Relaxed surfaces of Zr3Be5Si (P-6m2)

Miller indices refer to the conventional cell with roughly a = 3.8 Å, c = 10.1 Å. A slab's termination, or an adsorbate's site, needn't be the most stable one. Unless it was free, the lattice is the bulk crystal's, which may come from another functional.

A (0001) slab with Zr beyond the crystal's formula (Be5SiZr4), relaxed in r2SCAN:
10
Lattice="3.8182 0 0 -1.9091 3.3066 0 0 0 24.8982" pbc="T T F"
Zr 0 0 7.563
Be 1.909 1.102 9.001
Be 0 2.204 8.971
Zr 0 0 10.704
Be 1.909 1.102 12.449
Si 0 2.204 12.449
Zr 0 0 14.194
Be 1.909 1.102 15.897
Be 0 2.204 15.927
Zr 0 0 17.335

A (0001) slab with Be4Zr3 beyond the crystal's formula (Be9SiZr6), relaxed in r2SCAN:
16
Lattice="3.8182 0 0 -1.9091 3.3066 0 0 0 31.325" pbc="T T F"
Zr 0 0 7.553
Be 1.909 1.102 9.052
Be 0 2.204 9.085
Zr 0 0 10.717
Be 0 2.204 12.248
Be 1.909 1.102 12.296
Zr 0 0 13.936
Be 1.909 1.102 15.663
Si 0 2.204 15.663
Zr 0 0 17.389
Be 1.909 1.102 19.03
Be 0 2.204 19.077
Zr 0 0 20.608
Be 0 2.204 22.24
Be 1.909 1.102 22.274
Zr 0 0 23.772

A (0001) slab with BeSiZr2 beyond the crystal's formula (Be6Si2Zr5), relaxed in r2SCAN:
13
Lattice="3.8182 0 0 -1.9091 3.3066 0 0 0 28.3696" pbc="T T F"
Zr 0 0 7.639
Be 1.909 1.102 9.227
Si 0 2.204 9.242
Zr 0 0 10.974
Be 1.909 1.102 12.629
Be 0 2.204 12.675
Zr 0 0 14.185
Be 1.909 1.102 15.74
Be 0 2.204 15.695
Zr 0 0 17.396
Be 1.909 1.102 19.143
Si 0 2.204 19.127
Zr 0 0 20.731
